Relaxed structures from a DFT study of an adatom of Ni on free-standing monolayer h-BN

They can include metastable forms and reference structures, such as a clean host or a free molecule. Learned potentials proposed many of the starting structures, and made any amorphous part.

A slab (B81N81Ni, charge +1, net moment 3 μB), relaxed in HSE06:
163
Lattice="22.4557 0 0 -11.2278 19.4472 0 0 0 16" pbc="T T F"
B 7.491 0.003 7.03
B 9.982 0.002 7.008
B 12.474 0.002 7.008
B 14.964 0.003 7.03
N 7.487 1.441 7.03
N 9.981 1.441 7.009
N 12.475 1.441 7.01
N 14.969 1.441 7.032
B 6.245 2.165 7.043
B 8.736 2.163 7.016
B 11.228 2.162 7.007
B 13.719 2.163 7.018
B 16.21 2.165 7.045
N -1.249 3.601 7.041
N 1.249 3.601 7.04
N 3.744 3.601 7.044
N 6.239 3.602 7.029
N 8.734 3.602 7.011
N 11.228 3.602 7.005
N 13.722 3.602 7.014
N 16.216 3.602 7.033
N 18.711 3.601 7.048
B 0 4.327 7.027
B 2.501 4.327 7.033
B 4.996 4.325 7.028
B 7.489 4.323 7.015
B 9.982 4.322 7.006
B 12.474 4.322 7.007
B 14.967 4.323 7.019
B 17.46 4.325 7.032
B 19.955 4.327 7.036
N -2.496 5.761 7.016
N 0 5.76 7.009
N 2.496 5.761 7.013
N 4.991 5.762 7.011
N 7.486 5.762 7.007
N 9.981 5.762 7.004
N 12.475 5.762 7.006
N 14.97 5.762 7.012
N 17.464 5.762 7.017
B -3.745 6.484 7.011
B -1.249 6.484 7.005
B 1.249 6.484 7.003
B 3.746 6.484 7.005
B 6.24 6.483 7.005
B 8.734 6.481 7.005
B 11.228 6.481 7.006
B 13.721 6.481 7.009
B 16.215 6.483 7.011
N -3.743 7.922 7
N -1.248 7.922 6.992
N 1.248 7.922 6.99
N 3.743 7.922 6.994
N 6.238 7.922 7
N 8.733 7.922 7.007
N 11.228 7.922 7.012
N 13.722 7.922 7.011
N 16.217 7.922 7.006
B -4.991 8.642 7.001
B -2.496 8.643 6.992
B 0 8.644 6.986
B 2.496 8.643 6.988
B 4.991 8.642 6.995
B 7.486 8.64 7.005
B 9.981 8.639 7.015
B 12.475 8.639 7.017
B 14.97 8.64 7.011
N -4.991 10.083 7
N -2.496 10.083 6.986
N 0 10.083 6.979
N 2.496 10.083 6.982
N 4.991 10.083 6.993
N 7.486 10.083 7.011
N 9.981 10.082 7.029
N 12.475 10.082 7.031
N 14.97 10.083 7.016
B -6.237 10.8 7.011
B -3.743 10.803 6.993
B -1.248 10.804 6.981
B 1.248 10.804 6.979
B 3.743 10.803 6.987
B 6.237 10.8 7.005
B 8.732 10.797 7.027
B 11.228 10.795 7.043
B 13.723 10.797 7.031
N -6.239 12.244 7.017
N -3.744 12.245 6.994
N -1.248 12.245 6.98
N 1.248 12.245 6.978
N 3.744 12.245 6.989
N 6.239 12.244 7.011
N 8.734 12.243 7.044
N 13.722 12.243 7.047
B -4.989 12.962 7.006
B -2.494 12.964 6.988
B 0 12.965 6.98
B 2.495 12.964 6.984
B 4.989 12.962 7.001
B 7.483 12.957 7.032
B 14.973 12.957 7.036
N -7.486 14.404 7.041
N -4.992 14.406 7.011
N -2.496 14.406 6.993
N 0 14.406 6.984
N 2.496 14.406 6.99
N 4.992 14.406 7.007
N 7.486 14.404 7.039
B -6.233 15.123 7.028
B -3.74 15.125 7.005
B -1.247 15.126 6.991
B 1.247 15.126 6.99
B 3.74 15.125 7.003
B 6.233 15.123 7.025
N -6.237 16.567 7.041
N -3.743 16.567 7.016
N -1.248 16.567 6.997
N 1.248 16.567 6.997
N 3.743 16.567 7.014
N 6.237 16.567 7.04
B -4.982 17.288 7.035
B -2.492 17.288 7.009
B 0 17.288 6.998
B 2.492 17.288 7.008
B 4.982 17.288 7.034
N -4.989 18.728 7.046
N -2.495 18.728 7.014
N 0 18.728 7.003
N 2.495 18.728 7.014
N 4.989 18.728 7.046
B 0 0.033 7.087
B 2.521 0.015 7.145
B 5.003 0.006 7.074
B 17.453 0.006 7.075
B 19.934 0.015 7.146
N 0 1.445 7.051
N 2.497 1.44 7.105
N 4.992 1.442 7.07
N 17.464 1.442 7.072
N 19.959 1.44 7.106
B -1.256 2.174 7.065
B 1.256 2.174 7.064
B 3.754 2.168 7.073
B 18.702 2.168 7.076
N 11.228 12.242 7.07
B 9.979 12.951 7.073
B 12.476 12.951 7.074
N 9.981 14.404 7.104
N 12.474 14.404 7.105
B -8.726 15.111 7.064
B 8.726 15.111 7.063
B 11.228 15.095 7.145
N -8.728 16.563 7.05
N 8.729 16.564 7.05
B -9.951 17.27 7.086
B -7.469 17.287 7.064
B 7.47 17.287 7.064
B 9.951 17.27 7.086
N -7.485 18.728 7.106
N 7.485 18.728 7.106
N 11.228 16.574 7.198
N -9.987 18.723 7.198
N 9.987 18.723 7.198
Ni 11.229 18.005 9.022

A slab (B81N81Ni), relaxed in HSE06:
163
Lattice="22.4557 0 0 -11.2278 19.4472 0 0 0 16" pbc="T T F"
B 4.993 0 7.022
B 7.487 0 7.002
B 9.98 0 6.996
B 12.474 0 7.001
B 14.968 0 7.021
N 4.992 1.441 7.022
N 7.486 1.441 7.002
N 9.98 1.441 6.995
N 12.475 1.441 7.001
N 14.969 1.441 7.021
B 3.744 2.162 7.034
B 6.239 2.161 7.009
B 8.733 2.161 6.997
B 11.228 2.161 6.996
B 13.722 2.161 7.008
B 16.217 2.162 7.033
N -1.247 3.605 7.044
N 1.249 3.605 7.038
N 3.744 3.602 7.022
N 6.239 3.602 7.005
N 8.733 3.601 6.995
N 11.228 3.601 6.995
N 13.722 3.602 7.004
N 16.217 3.602 7.021
N 18.711 3.606 7.037
B -2.496 4.324 7.031
B 0.001 4.324 7.032
B 2.497 4.324 7.023
B 4.991 4.322 7.009
B 7.486 4.322 6.998
B 9.98 4.322 6.994
B 12.475 4.322 6.997
B 14.97 4.322 7.009
B 17.464 4.324 7.022
N -2.495 5.764 7.014
N 0 5.764 7.015
N 2.496 5.764 7.01
N 4.991 5.763 7.002
N 7.486 5.762 6.996
N 9.98 5.762 6.993
N 12.475 5.762 6.995
N 14.97 5.763 7.002
N 17.465 5.764 7.009
B -3.743 6.484 7.007
B -1.247 6.484 7.009
B 1.248 6.484 7.008
B 3.743 6.483 7.003
B 6.238 6.482 6.997
B 8.733 6.482 6.994
B 11.228 6.482 6.994
B 13.723 6.482 6.997
B 16.217 6.483 7.002
N -3.743 7.924 6.999
N -1.247 7.924 7
N 1.248 7.924 7
N 3.743 7.923 6.998
N 6.238 7.923 6.996
N 8.733 7.923 6.995
N 11.228 7.923 6.995
N 13.723 7.923 6.996
N 16.218 7.923 6.997
B -4.99 8.644 6.997
B -2.495 8.644 6.997
B 0 8.644 6.997
B 2.495 8.644 6.997
B 4.99 8.643 6.997
B 7.485 8.643 6.997
B 9.98 8.643 6.998
B 12.476 8.643 6.997
B 14.971 8.643 6.996
N -4.99 10.084 6.994
N -2.495 10.084 6.993
N 0 10.084 6.993
N 2.495 10.084 6.995
N 4.99 10.083 6.997
N 7.485 10.083 7.002
N 9.98 10.083 7.005
N 12.476 10.083 7.002
N 14.971 10.083 6.997
B -6.237 10.804 6.996
B -3.742 10.804 6.993
B -1.247 10.804 6.992
B 1.248 10.804 6.993
B 3.742 10.804 6.996
B 6.237 10.803 7.002
B 8.733 10.803 7.009
B 11.228 10.803 7.008
B 13.724 10.803 7.002
N -6.237 12.244 6.999
N -3.742 12.244 6.993
N -1.247 12.244 6.991
N 1.247 12.244 6.993
N 3.742 12.244 6.998
N 6.237 12.243 7.008
N 8.732 12.243 7.021
N 11.228 12.243 7.021
N 13.724 12.243 7.008
B -7.484 12.964 7.006
B -4.989 12.964 6.996
B -2.495 12.965 6.992
B 0 12.965 6.992
B 2.495 12.964 6.996
B 4.989 12.964 7.006
B 7.484 12.962 7.021
B 9.98 12.963 7.033
B 12.477 12.962 7.021
N -7.483 14.404 7.013
N -4.989 14.405 6.999
N -2.495 14.405 6.992
N 0 14.405 6.992
N 2.494 14.405 6.999
N 4.988 14.404 7.012
N 7.483 14.402 7.036
N 12.478 14.402 7.036
B -8.731 15.123 7.03
B -6.236 15.125 7.008
B -3.742 15.125 6.996
B -1.247 15.125 6.992
B 1.247 15.125 6.996
B 3.741 15.125 7.007
B 6.236 15.124 7.03
N -8.729 16.564 7.043
N -6.235 16.565 7.013
N -3.741 16.566 6.998
N -1.247 16.566 6.993
N 1.247 16.566 6.998
N 3.741 16.565 7.012
N 6.234 16.564 7.042
B -7.482 17.286 7.03
B -4.989 17.286 7.006
B -2.494 17.286 6.996
B 0 17.286 6.995
B 2.494 17.286 7.005
B 4.988 17.286 7.029
N -7.48 18.726 7.037
N -4.988 18.727 7.008
N -2.494 18.727 6.997
N 0 18.727 6.996
N 2.493 18.727 7.008
N 4.986 18.726 7.036
B 2.501 0 7.066
B 17.46 0 7.065
N 2.498 1.442 7.061
N 17.463 1.442 7.06
N 0.004 1.451 7.104
N 19.957 1.451 7.104
B -1.247 2.166 7.084
B 1.251 2.166 7.067
B 18.71 2.166 7.066
N 9.98 14.402 7.06
B 8.73 15.12 7.065
B 11.231 15.12 7.065
N 8.726 16.558 7.102
N 11.235 16.558 7.103
B -9.976 17.284 7.083
B 7.481 17.284 7.082
N -9.97 18.725 7.103
N 7.475 18.725 7.102
B 0.02 0.011 7.185
B 19.941 0.011 7.185
B 9.98 17.264 7.184
N 9.98 18.727 7.156
Ni 9.98 18.726 9.009

A slab (B81N81Ni, net moment 2 μB), relaxed in HSE06:
163
Lattice="22.4557 0 0 -11.2278 19.4472 0 0 0 16" pbc="T T F"
B 4.991 0 6.833
B 7.486 0 6.82
B 9.981 0 6.815
B 12.475 0 6.815
B 14.97 0 6.82
B 17.465 0 6.831
N 4.991 1.441 6.834
N 7.486 1.441 6.821
N 9.981 1.44 6.816
N 12.475 1.44 6.816
N 14.97 1.441 6.821
N 17.465 1.441 6.832
B 3.747 2.162 6.849
B 6.239 2.161 6.827
B 8.733 2.161 6.818
B 11.228 2.161 6.816
B 13.723 2.161 6.818
B 16.217 2.161 6.826
B 18.71 2.162 6.845
N 3.744 3.602 6.842
N 6.239 3.602 6.826
N 8.733 3.601 6.818
N 11.228 3.601 6.816
N 13.723 3.601 6.818
N 16.218 3.601 6.826
N 18.712 3.602 6.841
B -2.498 4.324 6.846
B 2.498 4.325 6.843
B 4.992 4.322 6.831
B 7.486 4.322 6.821
B 9.981 4.322 6.817
B 12.475 4.322 6.817
B 14.97 4.322 6.821
B 17.464 4.322 6.831
N -2.496 5.763 6.834
N 0 5.763 6.838
N 2.496 5.763 6.829
N 4.991 5.763 6.824
N 7.486 5.762 6.818
N 9.981 5.762 6.816
N 12.475 5.762 6.817
N 14.97 5.762 6.82
N 17.465 5.762 6.826
B -3.743 6.483 6.827
B -1.248 6.483 6.833
B 1.248 6.483 6.83
B 3.744 6.484 6.824
B 6.239 6.483 6.819
B 8.733 6.482 6.817
B 11.228 6.482 6.816
B 13.723 6.482 6.818
B 16.217 6.483 6.822
N -3.743 7.923 6.822
N -1.248 7.923 6.824
N 1.248 7.923 6.822
N 3.743 7.923 6.818
N 6.238 7.923 6.816
N 8.733 7.923 6.815
N 11.228 7.923 6.815
N 13.723 7.923 6.817
N 16.218 7.923 6.819
B -4.99 8.643 6.819
B -2.495 8.643 6.821
B 0 8.643 6.821
B 2.496 8.644 6.818
B 4.991 8.644 6.816
B 7.486 8.643 6.815
B 9.981 8.643 6.815
B 12.475 8.643 6.816
B 14.97 8.643 6.817
N -4.99 10.084 6.817
N -2.495 10.084 6.817
N 0 10.084 6.816
N 2.495 10.084 6.814
N 4.99 10.084 6.814
N 7.485 10.084 6.814
N 9.98 10.083 6.815
N 12.476 10.083 6.816
N 14.971 10.084 6.816
B -6.238 10.804 6.816
B -3.743 10.804 6.816
B -1.247 10.804 6.816
B 1.248 10.804 6.814
B 3.743 10.804 6.813
B 6.238 10.804 6.814
B 8.733 10.804 6.815
B 11.228 10.803 6.816
B 13.723 10.804 6.817
N -6.238 12.244 6.816
N -3.743 12.244 6.814
N -1.247 12.244 6.813
N 1.248 12.244 6.812
N 3.743 12.244 6.812
N 6.238 12.244 6.813
N 8.733 12.244 6.816
N 11.228 12.244 6.818
N 13.723 12.244 6.818
B -7.485 12.964 6.818
B -4.99 12.965 6.816
B -2.495 12.965 6.814
B 0 12.965 6.813
B 2.495 12.965 6.812
B 4.99 12.965 6.813
B 7.485 12.964 6.816
B 9.98 12.964 6.819
B 12.476 12.964 6.821
N -7.485 14.405 6.821
N -4.99 14.405 6.816
N -2.495 14.405 6.813
N 0 14.405 6.812
N 2.495 14.405 6.812
N 4.99 14.405 6.814
N 7.485 14.405 6.818
N 9.98 14.404 6.823
N 12.476 14.404 6.825
B -8.732 15.124 6.827
B -6.237 15.125 6.82
B -3.742 15.125 6.816
B -1.247 15.126 6.813
B 1.248 15.125 6.812
B 3.743 15.125 6.814
B 6.238 15.125 6.818
B 8.732 15.124 6.823
B 11.228 15.124 6.83
N -8.732 16.565 6.834
N -6.238 16.566 6.824
N -3.743 16.566 6.817
N -1.247 16.566 6.813
N 1.248 16.566 6.813
N 3.743 16.566 6.815
N 6.238 16.566 6.821
N 8.732 16.565 6.828
N 11.228 16.565 6.841
B -9.98 17.282 6.849
B -7.485 17.285 6.833
B -4.99 17.286 6.822
B -2.495 17.286 6.816
B 0 17.286 6.813
B 2.495 17.286 6.815
B 4.99 17.286 6.82
B 7.485 17.285 6.829
B 9.979 17.282 6.842
N -7.485 18.727 6.839
N -4.99 18.727 6.823
N -2.495 18.727 6.816
N 0 18.727 6.814
N 2.495 18.727 6.816
N 4.99 18.727 6.822
N 7.485 18.727 6.836
B 2.498 -0.002 6.861
N 2.498 1.44 6.869
N 19.959 1.441 6.861
B 1.259 2.17 6.911
B 21.196 2.168 6.892
N -1.248 3.602 6.863
N 1.249 3.605 6.858
B 0.001 4.324 6.857
N -9.979 18.725 6.87
N 9.978 18.724 6.857
B 8.731 19.445 6.855
B 11.225 19.432 6.909
N -0.001 1.441 6.958
Ni 0.22 1.322 9.188

A slab (B81N81Ni, charge +2), relaxed in HSE06:
163
Lattice="22.4557 0 0 -11.2278 19.4472 0 0 0 16" pbc="T T F"
B 5.007 0.008 7.037
B 7.495 0.003 7.032
N 4.996 1.443 7.02
N 7.49 1.443 7.026
B 3.758 2.17 7.037
B 6.247 2.166 7.02
B 8.738 2.165 7.047
N 3.747 3.604 7.039
N 6.242 3.604 7.025
B 4.998 4.327 7.031
B 7.492 4.324 7.046
N 4.993 5.763 7.04
B 3.743 10.801 7.049
N 3.743 12.244 7.04
B 2.493 12.963 7.043
B 4.988 12.961 7.041
N 2.495 14.406 7.041
N 4.991 14.405 7.034
B 3.739 15.125 7.043
B 6.229 15.12 7.044
N 8.719 16.558 7.04
N -4.985 18.729 7.04
N -2.492 18.728 7.042
B 2.524 0.016 7.079
B 9.983 0.002 7.055
B 12.474 0.003 7.094
B 14.964 0.003 7.143
N 2.501 1.445 7.067
N 9.983 1.442 7.063
N 12.477 1.441 7.117
B 1.263 2.174 7.12
B 11.23 2.162 7.098
N 1.251 3.6 7.115
N 8.736 3.603 7.059
N 11.23 3.602 7.118
B 2.502 4.327 7.071
B 9.982 4.322 7.097
N 0.001 5.758 7.148
N 2.497 5.762 7.072
N 7.488 5.763 7.061
N 9.983 5.763 7.117
B 1.25 6.484 7.103
B 3.747 6.484 7.053
B 6.241 6.483 7.052
B 8.736 6.483 7.095
N 1.248 7.921 7.094
N 3.744 7.923 7.055
N 6.24 7.923 7.062
N 8.735 7.923 7.113
B 0.001 8.642 7.118
B 2.495 8.642 7.068
B 4.992 8.643 7.055
B 7.488 8.64 7.089
N -0.001 10.082 7.102
N 2.495 10.083 7.06
N 4.991 10.083 7.054
N 7.487 10.083 7.096
B -1.249 10.803 7.121
B 1.247 10.804 7.072
B 6.237 10.798 7.069
B 8.732 10.797 7.137
N -1.249 12.244 7.102
N 1.247 12.244 7.059
N 6.239 12.243 7.063
N 8.734 12.244 7.142
B -2.496 12.965 7.117
B 0 12.964 7.072
B 7.482 12.953 7.091
N -4.993 14.408 7.146
N -2.497 14.406 7.094
N 0 14.405 7.061
N 7.485 14.402 7.068
B -3.74 15.126 7.102
B -1.248 15.126 7.068
B 1.246 15.126 7.051
B 8.72 15.106 7.102
N -6.237 16.569 7.115
N -3.742 16.567 7.072
N -1.247 16.567 7.057
N 1.248 16.567 7.057
N 3.742 16.567 7.067
N 6.234 16.567 7.07
B -7.466 17.292 7.12
B -4.981 17.289 7.071
B -2.491 17.289 7.054
B 0.001 17.287 7.058
B 2.49 17.288 7.074
B 4.979 17.289 7.094
B 7.462 17.285 7.103
B 9.932 17.258 7.145
N -9.967 18.734 7.143
N -7.478 18.73 7.067
N 0.002 18.728 7.066
N 2.496 18.728 7.102
N 4.991 18.727 7.147
B 0.033 0.027 7.212
B 17.451 0.004 7.212
N 0.005 1.439 7.202
N 14.971 1.441 7.181
B 13.719 2.163 7.16
B 16.211 2.165 7.229
N -1.246 3.595 7.231
N 13.724 3.602 7.184
N 16.218 3.6 7.243
B -2.499 4.325 7.248
B 0.004 4.325 7.164
B 12.475 4.324 7.161
B 14.968 4.323 7.219
N -2.495 5.758 7.224
N 12.476 5.762 7.181
N 14.97 5.762 7.23
N 17.466 5.761 7.247
B -3.744 6.483 7.231
B -1.248 6.482 7.178
B 11.23 6.481 7.159
B 13.722 6.481 7.213
B 16.216 6.483 7.241
N -3.743 7.921 7.215
N -1.248 7.92 7.159
N 11.229 7.923 7.181
N 13.723 7.923 7.228
N 16.218 7.922 7.24
B -4.991 8.642 7.224
B -2.496 8.643 7.179
B 9.98 8.639 7.156
B 12.476 8.64 7.216
B 14.971 8.641 7.239
N -4.991 10.084 7.213
N -2.496 10.083 7.161
N 9.981 10.083 7.176
N 12.475 10.084 7.238
N 14.969 10.084 7.244
B -6.238 10.802 7.228
B -3.743 10.802 7.178
B 11.228 10.795 7.224
N -6.24 12.246 7.22
N -3.745 12.245 7.158
B 9.977 12.949 7.208
B -7.483 12.959 7.244
B -4.99 12.964 7.176
N -7.49 14.409 7.228
N 9.978 14.409 7.231
B -6.232 15.127 7.162
N -8.731 16.57 7.202
B -9.94 17.301 7.213
N 7.488 18.723 7.234
B 19.93 0.014 7.336
N 17.466 1.438 7.259
N 19.963 1.434 7.331
B -1.25 2.17 7.261
B 18.703 2.167 7.29
N 18.713 3.598 7.274
B 17.461 4.324 7.256
B 13.723 10.798 7.252
N 11.226 12.245 7.255
N 13.721 12.246 7.27
B 12.476 12.953 7.286
N 12.471 14.41 7.329
B -8.726 15.118 7.26
B 11.225 15.091 7.335
N 11.218 16.589 7.39
N 9.995 18.706 7.389
Ni 10.789 17.754 8.98

A slab (B81N81Ni, charge -1, net moment 1 μB), relaxed in r2SCAN+rVV10:
163
Lattice="22.4948 0 0 -11.2474 19.4811 0 0 0 16" pbc="T T F"
N 0 1.443 7.034
B 4.999 -0.002 7.247
B 7.498 -0.001 7.248
B 9.998 -0.001 7.247
B 12.497 -0.001 7.247
B 14.997 -0.001 7.247
B 17.496 -0.002 7.246
N 0 5.782 7.237
B -1.248 6.494 7.245
B 1.249 6.494 7.246
N -1.25 7.943 7.242
N 1.25 7.943 7.242
B -2.498 8.659 7.246
B 0 8.659 7.24
B 2.498 8.659 7.247
N -2.499 10.104 7.242
N 0 10.105 7.238
N 2.499 10.104 7.244
B -3.748 10.823 7.245
B -1.249 10.823 7.239
B 1.25 10.823 7.24
B 3.748 10.823 7.247
N -3.748 12.266 7.242
N -1.249 12.267 7.236
N 1.249 12.267 7.237
N 3.748 12.266 7.244
B -4.998 12.988 7.246
B -2.499 12.988 7.238
B 0 12.988 7.236
B 2.499 12.988 7.24
B 4.998 12.988 7.248
N -4.996 14.429 7.243
N -2.498 14.43 7.236
N 0 14.43 7.235
N 2.498 14.43 7.238
N 4.996 14.429 7.245
B -6.247 15.152 7.247
B -3.748 15.152 7.239
B -1.249 15.152 7.236
B 1.25 15.152 7.237
B 3.749 15.152 7.241
B 6.248 15.153 7.248
N -6.243 16.592 7.243
N -3.746 16.593 7.238
N -1.248 16.594 7.237
N 1.249 16.594 7.238
N 3.746 16.593 7.239
N 6.244 16.592 7.244
B -7.497 17.317 7.246
B -4.998 17.316 7.241
B -2.499 17.316 7.24
B 0 17.316 7.24
B 2.499 17.316 7.24
B 4.998 17.316 7.242
B 7.497 17.317 7.247
N -7.489 18.754 7.238
N -4.993 18.757 7.243
N -2.497 18.758 7.244
N 0 18.758 7.244
N 2.497 18.758 7.244
N 4.994 18.757 7.243
N 7.489 18.754 7.238
B 0 0.011 7.336
B 2.501 -0.001 7.254
B 19.994 -0.001 7.255
N 2.513 1.437 7.263
N 5.005 1.44 7.256
N 7.501 1.441 7.254
N 9.999 1.442 7.253
N 12.496 1.442 7.252
N 14.994 1.441 7.253
N 17.49 1.44 7.256
N 19.982 1.437 7.264
B -1.24 2.159 7.336
B 1.24 2.159 7.336
B 3.743 2.158 7.269
B 6.246 2.162 7.261
B 8.747 2.163 7.257
B 11.248 2.163 7.256
B 13.748 2.163 7.256
B 16.249 2.162 7.26
B 18.752 2.158 7.269
N -1.251 3.622 7.264
N 1.251 3.622 7.263
N 3.75 3.608 7.275
N 6.25 3.607 7.267
N 8.749 3.607 7.263
N 11.248 3.607 7.261
N 13.747 3.607 7.262
N 16.246 3.607 7.266
N 18.745 3.608 7.275
B -2.491 4.327 7.269
B 0 4.33 7.254
B 2.491 4.327 7.269
B 4.992 4.325 7.272
B 7.495 4.327 7.267
B 9.997 4.328 7.265
B 12.498 4.328 7.264
B 15 4.327 7.266
B 17.503 4.325 7.271
N -2.5 5.779 7.255
N 2.5 5.779 7.255
N 4.999 5.773 7.267
N 7.498 5.772 7.268
N 9.998 5.772 7.268
N 12.497 5.772 7.267
N 14.997 5.772 7.267
N 17.496 5.773 7.265
B -3.745 6.492 7.259
B 3.746 6.492 7.26
B 6.245 6.491 7.267
B 8.746 6.492 7.269
B 11.248 6.493 7.268
B 13.749 6.492 7.267
B 16.25 6.491 7.265
N -3.749 7.94 7.252
N 3.749 7.94 7.254
N 6.248 7.937 7.263
N 8.748 7.937 7.268
N 11.248 7.937 7.269
N 13.747 7.937 7.266
N 16.247 7.937 7.261
B -4.997 8.658 7.255
B 4.997 8.658 7.257
B 7.497 8.658 7.265
B 9.997 8.659 7.269
B 12.498 8.659 7.268
B 14.998 8.658 7.263
N -4.998 10.102 7.251
N 4.999 10.102 7.253
N 7.498 10.101 7.263
N 9.998 10.101 7.268
N 12.497 10.101 7.268
N 14.997 10.101 7.26
B -6.248 10.823 7.255
B 6.248 10.823 7.257
B 8.748 10.824 7.266
B 11.248 10.825 7.269
B 13.747 10.824 7.264
N -6.247 12.265 7.251
N 6.247 12.265 7.254
N 8.747 12.266 7.264
N 11.248 12.266 7.269
N 13.748 12.266 7.263
B -7.498 12.989 7.256
B 7.498 12.989 7.259
B 9.998 12.992 7.268
B 12.497 12.992 7.268
N -7.495 14.429 7.253
N 7.496 14.429 7.255
N 9.997 14.43 7.269
N 12.498 14.43 7.268
B -8.747 15.156 7.261
B 8.747 15.156 7.262
B 11.248 15.16 7.273
N -8.743 16.591 7.256
N 8.743 16.591 7.257
N 11.248 16.594 7.276
B -9.995 17.325 7.269
B 9.995 17.325 7.269
N -9.986 18.751 7.262
N 9.986 18.751 7.263
Ni 0.002 1.442 8.966

A slab (B81N81Ni, charge -1, net moment 1 μB), relaxed in r2SCAN+rVV10:
163
Lattice="22.4948 0 0 -11.2474 19.4811 0 0 0 16" pbc="T T F"
B 9.997 -0.001 6.64
B 12.497 -0.001 6.627
B 14.998 -0.001 6.641
N 9.999 1.442 6.645
N 12.497 1.442 6.632
B 11.247 2.163 6.64
B 13.748 2.163 6.643
N 11.247 3.607 6.643
N 13.747 3.607 6.648
B 12.497 4.328 6.646
N 12.497 5.772 6.647
B 11.246 6.492 6.649
N 11.247 7.936 6.648
B 6.247 10.822 6.649
N -3.748 12.266 6.646
N -1.249 12.267 6.638
N 1.25 12.267 6.633
N 3.749 12.267 6.633
N 6.248 12.266 6.64
B -2.499 12.987 6.639
B 0 12.987 6.63
B 2.499 12.987 6.628
B 4.999 12.987 6.634
B 7.498 12.989 6.65
N -2.498 14.43 6.633
N 0.001 14.43 6.619
N 2.499 14.43 6.617
N 4.998 14.43 6.629
B -3.749 15.153 6.649
B -1.25 15.152 6.626
B 1.25 15.152 6.616
B 3.749 15.152 6.623
B 6.249 15.153 6.646
N -1.248 16.594 6.626
N 1.25 16.594 6.614
N 3.748 16.594 6.623
B -2.5 17.317 6.645
B 0 17.316 6.621
B 2.5 17.316 6.62
B 5 17.317 6.642
N 0.001 18.759 6.624
N 2.499 18.759 6.624
B 4.996 0.001 6.749
B 7.496 -0.001 6.681
B 17.498 0 6.684
N 7.5 1.441 6.689
N 14.996 1.442 6.65
N 17.494 1.441 6.698
B 6.242 2.161 6.732
B 8.745 2.163 6.668
B 16.25 2.163 6.679
B 18.752 2.162 6.744
N 6.248 3.606 6.74
N 8.748 3.607 6.671
N 16.247 3.607 6.686
B 7.492 4.325 6.701
B 9.995 4.327 6.656
B 15 4.327 6.667
B 17.503 4.326 6.72
N 4.998 5.772 6.749
N 7.498 5.771 6.692
N 9.997 5.771 6.655
N 14.997 5.771 6.667
N 17.497 5.772 6.712
B -3.743 6.49 6.727
B 3.744 6.49 6.747
B 6.242 6.489 6.707
B 8.744 6.491 6.668
B 13.748 6.492 6.655
B 16.25 6.491 6.683
N -3.748 7.937 6.698
N -1.249 7.939 6.719
N 1.25 7.941 6.723
N 3.749 7.939 6.705
N 6.248 7.937 6.68
N 8.747 7.936 6.658
N 13.747 7.936 6.653
N 16.247 7.936 6.672
B -4.996 8.656 6.677
B -2.496 8.656 6.695
B 0.001 8.657 6.705
B 2.498 8.657 6.698
B 4.996 8.656 6.681
B 7.495 8.656 6.663
B 9.996 8.658 6.652
B 12.497 8.658 6.651
B 14.998 8.658 6.66
N -4.998 10.101 6.661
N -2.499 10.102 6.667
N 0 10.104 6.67
N 2.499 10.104 6.665
N 4.999 10.102 6.656
N 7.498 10.101 6.651
N 9.997 10.101 6.651
N 12.497 10.101 6.653
N 14.997 10.101 6.656
B -6.247 10.823 6.658
B -3.748 10.822 6.658
B -1.249 10.822 6.658
B 1.25 10.822 6.656
B 3.748 10.822 6.651
B 8.747 10.823 6.652
B 11.247 10.824 6.657
B 13.747 10.824 6.659
N -6.248 12.266 6.657
N 8.748 12.266 6.654
N 11.247 12.266 6.668
N 13.747 12.266 6.668
B -7.498 12.991 6.671
B -4.998 12.989 6.653
B 9.998 12.991 6.67
B 12.497 12.992 6.681
N -7.498 14.431 6.687
N -4.998 14.43 6.657
N 7.497 14.43 6.655
N 9.997 14.431 6.688
N 12.497 14.431 6.707
B -8.748 15.159 6.717
B -6.249 15.155 6.682
B 8.748 15.155 6.682
B 11.248 15.159 6.718
N -6.246 16.594 6.7
N -3.747 16.594 6.656
N 6.247 16.594 6.653
N 8.746 16.594 6.7
B -7.499 17.323 6.743
B -4.999 17.318 6.687
B 7.499 17.318 6.686
B 9.999 17.323 6.744
N -4.995 18.757 6.702
N -2.497 18.758 6.651
N 4.997 18.758 6.651
N 7.495 18.757 6.703
B 19.999 0.002 6.751
N 5.003 1.44 6.763
N 19.991 1.441 6.77
N 18.746 3.607 6.758
B -2.488 4.322 6.805
B 4.987 4.322 6.787
N -2.499 5.772 6.768
N 0 5.777 6.791
N 2.5 5.777 6.783
B -1.244 6.49 6.762
B 1.25 6.49 6.77
N -8.747 16.595 6.754
N 11.247 16.595 6.755
B -9.997 17.329 6.796
N -7.494 18.757 6.769
N 9.994 18.757 6.77
B -0.002 0.014 6.858
B 2.502 0.014 6.858
N -0.014 1.435 6.93
N 2.514 1.435 6.928
B -1.238 2.156 6.861
B 3.738 2.156 6.853
N -1.25 3.608 6.872
N 1.25 3.623 6.943
N 3.75 3.607 6.86
B 0.013 4.323 6.873
B 2.487 4.323 6.866
N -9.997 18.759 6.864
B 1.25 2.162 7.281
Ni 1.252 2.167 9.386
